Relaxed point defects in NiPt2Hf3SbAlSn (Imm2)

Each is one defect in a periodic cell, named by the atoms that it adds and removes. Nearby atoms may have rearranged, and its site needn't be the most stable one. Unless it was free, the lattice is the bulk crystal's, which may come from another functional.

One Ni vacancy (Al9Hf27Ni8Pt18Sb9Sn9), relaxed in r2SCAN:
80
Lattice="0 -13.0982 0 6.5886 6.5491 -9.3689 26.3546 13.0982 -18.7378" pbc="T T T"
Pt 30.76 8.733 -25.128
Pt 30.749 13.098 -25.127
Pt 30.76 17.463 -25.128
Sb 28.555 4.362 -23.496
Sb 28.555 8.736 -23.496
Sb 28.55 13.098 -23.491
Pt 28.55 6.549 -21.907
Pt 28.555 10.923 -21.909
Pt 28.555 15.274 -21.909
Sn 21.974 2.164 -20.285
Sn 26.355 2.188 -20.301
Sn 21.96 6.549 -20.285
Sn 26.355 6.549 -20.278
Sn 21.974 10.935 -20.285
Sn 26.355 10.91 -20.301
Hf 24.155 4.364 -20.182
Hf 24.155 8.734 -20.182
Hf 24.25 13.098 -20.096
Ni 21.965 4.363 -18.762
Ni 21.965 8.736 -18.762
Ni 21.959 13.098 -18.763
Ni 26.355 4.35 -18.746
Ni 26.355 8.748 -18.746
Al 19.766 0 -17.279
Hf 21.954 2.196 -17.336
Al 24.18 4.35 -17.279
Al 19.766 4.372 -17.281
Hf 21.97 6.549 -17.336
Al 19.766 8.727 -17.281
Al 24.18 8.749 -17.279
Hf 21.954 10.902 -17.336
Al 24.066 0 -17.246
Pt 19.766 2.185 -15.751
Pt 19.766 6.549 -15.761
Pt 19.766 10.913 -15.751
Hf 15.372 0 -14.153
Hf 19.766 0 -14.161
Hf 15.373 4.366 -14.162
Hf 19.766 4.371 -14.166
Hf 15.373 8.732 -14.162
Hf 19.766 8.728 -14.166
Sb 17.565 -2.187 -14.128
Sb 17.565 2.187 -14.128
Sb 17.57 6.549 -14.122
Pt 13.177 0 -12.54
Pt 17.571 0 -12.538
Pt 13.177 4.365 -12.537
Pt 17.566 4.373 -12.54
Pt 13.177 8.733 -12.537
Pt 17.566 8.725 -12.54
Sn 10.969 -4.386 -10.916
Sn 10.983 0 -10.916
Sn 10.969 4.386 -10.916
Hf 8.788 -2.185 -10.813
Hf 13.177 -2.191 -10.817
Hf 8.788 2.185 -10.813
Hf 13.177 2.191 -10.817
Hf 13.177 6.549 -10.814
Hf 8.694 6.549 -10.727
Ni 10.978 -2.187 -9.393
Ni 10.978 2.187 -9.393
Ni 10.984 6.549 -9.394
Hf 6.589 -4.475 -8.033
Hf 10.989 -4.353 -7.967
Hf 6.589 0 -7.967
Hf 10.973 0 -7.967
Hf 10.989 4.353 -7.967
Hf 6.589 4.475 -8.033
Al 8.877 -6.549 -7.877
Al 8.763 -2.199 -7.911
Al 8.763 2.199 -7.911
Pt 8.772 -4.365 -6.39
Pt 8.783 0 -6.39
Pt 8.772 4.365 -6.39
Sb 6.589 -8.732 -4.77
Hf 4.394 -6.549 -4.784
Sb 6.589 -4.366 -4.77
Hf 4.393 -2.183 -4.794
Sb 6.589 0 -4.759
Hf 4.393 2.183 -4.794
